Relaxed structures: Pm-3m TlCl(110) on Pbam Bi2Al4O9(001)

6 cells of TlCl(110) on 2 of Bi2Al4O9(001), with [001] along [100]; the film is strained by +1.4% and +0.6% in the plane and −0.7% along its normal. The learned potential PET-MAD placed the film on the substrate, for up to three pairs of terminations. DFT then relaxed up to 6 Å on each side of the interface, with the rest of the substrate held and the rest of the film rigid, and the same atoms of each slab alone.

The interface (64 Al, 32 Bi, 42 Cl, 144 O and 42 Tl atoms), relaxed in r2SCAN+rVV10:
324
Lattice="7.6954 0 0 0 16.2032 0 0 0 56" pbc="T T F"
O 4.895 3.66 7.279
O 6.647 7.711 7.279
O 4.895 11.762 7.279
O 6.647 15.813 7.279
Bi 4.872 1.595 7.4
Bi 6.675 5.645 7.404
Bi 4.872 9.696 7.4
Bi 6.675 13.747 7.404
O 6.567 1.714 8.702
O 3.259 2.251 8.668
O 4.977 5.763 8.701
O 0.592 6.307 8.668
O 6.567 9.815 8.702
O 3.259 10.352 8.668
O 4.977 13.864 8.701
O 0.592 14.409 8.668
Al 7.449 0.026 8.842
Al 4.092 4.074 8.841
Al 7.449 8.127 8.842
Al 4.092 12.175 8.841
O 1 0.72 9.974
O 2.845 4.769 9.972
O 1 8.822 9.974
O 2.845 12.871 9.972
Al 2.677 1.298 10.062
Al 1.171 5.353 10.061
Al 2.677 9.399 10.062
Al 1.171 13.455 10.061
Al 6.632 2.748 10.169
O 5.025 3.432 10.238
Al 4.911 6.797 10.169
O 6.516 7.486 10.238
Al 6.632 10.85 10.169
O 5.025 11.534 10.238
Al 4.911 14.899 10.169
O 6.516 15.587 10.238
O 0.109 4.003 10.306
O 3.732 8.045 10.311
O 0.109 12.104 10.306
O 3.732 16.147 10.311
Al 0.004 0.007 11.499
O 2.818 2.42 11.465
Al 3.842 4.057 11.498
O 1.028 6.472 11.466
Al 0.004 8.109 11.499
O 2.818 10.522 11.465
Al 3.842 12.159 11.498
O 1.028 14.574 11.466
O 6.767 1.679 11.578
O 4.777 5.726 11.578
O 6.767 9.78 11.578
O 4.777 13.828 11.578
O 1.102 0.554 12.953
Bi 5.132 1.337 12.953
Bi 1.285 2.713 12.953
O 4.949 3.496 12.953
O 2.746 4.605 12.953
Bi 6.411 5.388 12.953
Bi 2.563 6.764 12.953
O 6.594 7.547 12.953
O 1.102 8.656 12.953
Bi 5.132 9.439 12.953
Bi 1.285 10.815 12.953
O 4.949 11.598 12.953
O 2.746 12.707 12.953
Bi 6.411 13.49 12.953
Bi 2.563 14.866 12.953
O 6.594 15.649 12.953
Al 0 0 14.43
O 6.722 1.67 14.374
O 2.874 2.381 14.374
Al 3.848 4.051 14.43
O 4.821 5.721 14.374
O 0.974 6.432 14.374
Al 0 8.102 14.43
O 6.722 9.771 14.374
O 2.874 10.482 14.374
Al 3.848 12.152 14.43
O 4.821 13.822 14.374
O 0.974 14.533 14.374
O 3.848 0 15.791
O 1.058 0.706 15.791
Al 2.703 1.313 15.791
Al 6.551 2.737 15.791
O 4.905 3.345 15.791
O 0 4.051 15.791
O 2.79 4.757 15.791
Al 1.145 5.364 15.791
Al 4.992 6.788 15.791
O 6.638 7.396 15.791
O 3.848 8.102 15.791
O 1.058 8.807 15.791
Al 2.703 9.415 15.791
Al 6.551 10.839 15.791
O 4.905 11.447 15.791
O 0 12.152 15.791
O 2.79 12.858 15.791
Al 1.145 13.466 15.791
Al 4.992 14.89 15.791
O 6.638 15.497 15.791
Al 0 0 17.152
O 6.722 1.67 17.209
O 2.874 2.381 17.209
Al 3.848 4.051 17.152
O 4.821 5.721 17.209
O 0.974 6.432 17.209
Al 0 8.102 17.152
O 6.722 9.771 17.209
O 2.874 10.482 17.209
Al 3.848 12.152 17.152
O 4.821 13.822 17.209
O 0.974 14.533 17.209
O 1.102 0.554 18.63
Bi 5.132 1.337 18.63
Bi 1.285 2.713 18.63
O 4.949 3.496 18.63
O 2.746 4.605 18.63
Bi 6.411 5.388 18.63
Bi 2.563 6.764 18.63
O 6.594 7.547 18.63
O 1.102 8.656 18.63
Bi 5.132 9.439 18.63
Bi 1.285 10.815 18.63
O 4.949 11.598 18.63
O 2.746 12.707 18.63
Bi 6.411 13.49 18.63
Bi 2.563 14.866 18.63
O 6.594 15.649 18.63
Al 0 0 20.107
O 6.722 1.67 20.051
O 2.874 2.381 20.051
Al 3.848 4.051 20.107
O 4.821 5.721 20.051
O 0.974 6.432 20.051
Al 0 8.102 20.107
O 6.722 9.771 20.051
O 2.874 10.482 20.051
Al 3.848 12.152 20.107
O 4.821 13.822 20.051
O 0.974 14.533 20.051
O 3.848 0 21.468
O 1.058 0.706 21.468
Al 2.703 1.313 21.468
Al 6.551 2.737 21.468
O 4.905 3.345 21.468
O 0 4.051 21.468
O 2.79 4.757 21.468
Al 1.145 5.364 21.468
Al 4.992 6.788 21.468
O 6.638 7.396 21.468
O 3.848 8.102 21.468
O 1.058 8.807 21.468
Al 2.703 9.415 21.468
Al 6.551 10.839 21.468
O 4.905 11.447 21.468
O 0 12.152 21.468
O 2.79 12.858 21.468
Al 1.145 13.466 21.468
Al 4.992 14.89 21.468
O 6.638 15.497 21.468
Al 0 0 22.829
Al 3.848 4.051 22.829
Al 0 8.102 22.829
Al 3.848 12.152 22.829
O 6.722 1.67 22.885
O 2.874 2.381 22.885
O 4.821 5.721 22.885
O 0.974 6.432 22.885
O 6.722 9.771 22.885
O 2.874 10.482 22.885
O 4.821 13.822 22.885
O 0.974 14.533 22.885
O 1.083 0.558 24.279
Bi 5.118 1.328 24.269
Bi 1.318 2.707 24.34
O 4.96 3.484 24.326
O 2.759 4.595 24.305
Bi 6.417 5.371 24.325
Bi 2.544 6.761 24.325
O 6.58 7.536 24.335
O 1.092 8.655 24.299
Bi 5.125 9.408 24.314
Bi 1.297 10.802 24.318
O 4.967 11.587 24.322
O 2.758 12.712 24.289
Bi 6.423 13.46 24.287
Bi 2.54 14.852 24.306
O 6.57 15.638 24.299
Al 7.665 0 25.723
O 2.961 2.315 25.706
O 0.936 6.432 25.712
O 2.911 10.485 25.702
O 0.903 14.511 25.663
O 6.632 1.632 25.778
Al 3.855 4.039 25.782
O 4.873 5.666 25.81
Al 7.692 8.096 25.791
O 6.671 9.714 25.783
Al 3.864 12.143 25.764
O 4.875 13.789 25.759
O 1.139 0.646 26.993
O 7.564 4.121 26.956
O 2.636 4.637 27.042
O 3.97 8.155 26.958
O 7.625 12.142 26.974
O 2.709 12.821 27.038
Al 2.762 1.283 27.143
Al 1.043 5.379 27.144
O 1.187 8.741 27.063
Al 2.807 9.423 27.131
Al 1.067 13.432 27.067
Al 6.511 2.761 27.178
Al 5.021 6.791 27.218
Al 6.514 10.814 27.191
O 4.854 11.425 27.248
Al 5.031 14.835 27.191
O 6.647 15.515 27.209
O 4.828 3.309 27.295
O 6.705 7.37 27.302
O 3.807 16.097 27.27
Al 0.165 16.189 28.348
Al 3.608 4.038 28.43
Al 3.662 12.156 28.437
Al 0.225 8.127 28.461
O 1.078 14.52 28.476
O 7.063 1.791 28.568
O 2.688 2.32 28.599
O 4.436 5.81 28.588
O 1.121 6.421 28.617
O 7.03 9.85 28.586
O 2.762 10.489 28.587
O 4.624 13.835 28.591
Bi 2.924 14.82 29.55
Bi 0.962 10.737 29.781
Bi 0.959 2.411 29.877
Bi 2.855 6.518 29.924
O 2.803 12.734 29.945
O 0.888 0.325 29.957
O 2.851 4.421 30.029
O 1.005 8.624 30.056
Tl 7.693 14.993 31.903
Cl 5.705 11.163 32.233
Cl 5.617 0.701 32.385
Tl 3.66 3.516 32.395
Cl 5.407 6.037 32.363
Tl 7.534 8.388 32.413
Tl 3.771 13.266 32.446
Cl 1.623 5.934 32.621
Cl 1.75 11.103 32.686
Cl 1.731 0.989 32.772
Tl 3.781 8.786 32.78
Tl 7.281 3.433 33.015
Tl 3.762 0.481 35.028
Tl 7.323 11.505 34.973
Cl 1.666 14.107 35.168
Cl 5.544 14.062 35.21
Tl 7.534 0.48 35.341
Cl 5.465 3.344 35.324
Cl 1.588 3.436 35.333
Tl 3.555 5.976 35.264
Cl 1.683 8.652 35.292
Cl 5.461 8.752 35.284
Tl 7.397 6.155 35.364
Tl 3.472 11.452 35.489
Cl 1.638 0.618 37.924
Cl 5.486 0.618 37.924
Tl 3.562 3.318 37.924
Tl 7.409 3.318 37.924
Cl 1.638 6.019 37.924
Cl 5.486 6.019 37.924
Tl 3.562 8.719 37.924
Tl 7.409 8.719 37.924
Cl 1.638 11.42 37.924
Cl 5.486 11.42 37.924
Tl 3.562 14.12 37.924
Tl 7.409 14.12 37.924
Tl 3.562 0.618 40.589
Tl 7.409 0.618 40.589
Cl 1.638 3.318 40.589
Cl 5.486 3.318 40.589
Tl 3.562 6.019 40.589
Tl 7.409 6.019 40.589
Cl 1.638 8.719 40.589
Cl 5.486 8.719 40.589
Tl 3.562 11.42 40.589
Tl 7.409 11.42 40.589
Cl 1.638 14.12 40.589
Cl 5.486 14.12 40.589
Cl 1.638 0.618 43.255
Cl 5.486 0.618 43.255
Tl 3.562 3.318 43.255
Tl 7.409 3.318 43.255
Cl 1.638 6.019 43.255
Cl 5.486 6.019 43.255
Tl 3.562 8.719 43.255
Tl 7.409 8.719 43.255
Cl 1.638 11.42 43.255
Cl 5.486 11.42 43.255
Tl 3.562 14.12 43.255
Tl 7.409 14.12 43.255
Tl 3.568 0.62 45.972
Tl 7.416 0.62 45.972
Cl 1.635 3.319 46.024
Cl 5.483 3.319 46.024
Tl 3.568 6.021 45.972
Tl 7.416 6.021 45.972
Cl 1.635 8.72 46.024
Cl 5.483 8.72 46.024
Tl 3.568 11.422 45.972
Tl 7.416 11.422 45.972
Cl 1.635 14.121 46.024
Cl 5.483 14.121 46.024
Cl 1.631 0.618 48.564
Cl 5.478 0.618 48.564
Tl 3.554 3.314 48.614
Tl 7.402 3.314 48.614
Cl 1.631 6.019 48.564
Cl 5.478 6.019 48.564
Tl 3.554 8.716 48.614
Tl 7.402 8.716 48.614
Cl 1.631 11.42 48.564
Cl 5.478 11.42 48.564
Tl 3.554 14.117 48.614
Tl 7.402 14.117 48.614

The strained slab of Pm-3m TlCl(110) alone (42 Cl and 42 Tl atoms), relaxed in r2SCAN+rVV10:
84
Lattice="7.6954 0 0 0 16.2032 0 0 0 30.24" pbc="T T F"
Tl 3.536 8.456 7.145
Tl 7.385 8.945 7.15
Tl 7.387 13.929 7.148
Cl 1.625 0.628 7.2
Cl 5.456 0.626 7.202
Tl 7.386 3.188 7.179
Tl 3.539 3.407 7.162
Cl 1.643 5.995 7.187
Cl 5.436 5.996 7.188
Cl 1.585 11.43 7.182
Cl 5.497 11.43 7.18
Tl 3.538 14.314 7.168
Tl 3.545 11.395 9.637
Tl 7.392 0.537 9.746
Cl 1.625 3.315 9.732
Cl 5.463 3.314 9.733
Tl 7.392 6.046 9.665
Cl 1.619 8.714 9.715
Cl 5.469 8.714 9.715
Cl 1.618 14.113 9.722
Cl 5.47 14.113 9.721
Tl 3.544 0.678 9.794
Tl 3.545 5.987 9.856
Tl 7.394 11.423 9.873
Cl 1.625 0.611 12.473
Cl 5.473 0.611 12.473
Tl 3.549 3.312 12.473
Tl 7.397 3.312 12.473
Cl 1.625 6.012 12.473
Cl 5.473 6.012 12.473
Tl 3.549 8.713 12.473
Tl 7.397 8.713 12.473
Cl 1.625 11.413 12.473
Cl 5.473 11.413 12.473
Tl 3.549 14.114 12.473
Tl 7.397 14.114 12.473
Tl 3.549 0.611 15.138
Tl 7.397 0.611 15.138
Cl 1.625 3.312 15.138
Cl 5.473 3.312 15.138
Tl 3.549 6.012 15.138
Tl 7.397 6.012 15.138
Cl 1.625 8.713 15.138
Cl 5.473 8.713 15.138
Tl 3.549 11.413 15.138
Tl 7.397 11.413 15.138
Cl 1.625 14.114 15.138
Cl 5.473 14.114 15.138
Cl 1.625 0.611 17.804
Cl 5.473 0.611 17.804
Tl 3.549 3.312 17.804
Tl 7.397 3.312 17.804
Cl 1.625 6.012 17.804
Cl 5.473 6.012 17.804
Tl 3.549 8.713 17.804
Tl 7.397 8.713 17.804
Cl 1.625 11.413 17.804
Cl 5.473 11.413 17.804
Tl 3.549 14.114 17.804
Tl 7.397 14.114 17.804
Tl 3.555 0.613 20.52
Tl 7.403 0.613 20.52
Tl 3.555 6.014 20.52
Tl 7.403 6.014 20.52
Tl 3.555 11.415 20.52
Tl 7.403 11.415 20.52
Cl 1.622 3.312 20.573
Cl 5.47 3.312 20.573
Cl 1.622 8.713 20.573
Cl 5.47 8.713 20.573
Cl 1.622 14.114 20.573
Cl 5.47 14.114 20.573
Cl 1.618 0.611 23.113
Cl 5.465 0.611 23.113
Cl 1.618 6.012 23.113
Cl 5.465 6.012 23.113
Cl 1.618 11.413 23.113
Cl 5.465 11.413 23.113
Tl 3.541 3.308 23.163
Tl 7.389 3.308 23.163
Tl 3.541 8.709 23.163
Tl 7.389 8.709 23.163
Tl 3.541 14.11 23.163
Tl 7.389 14.11 23.163
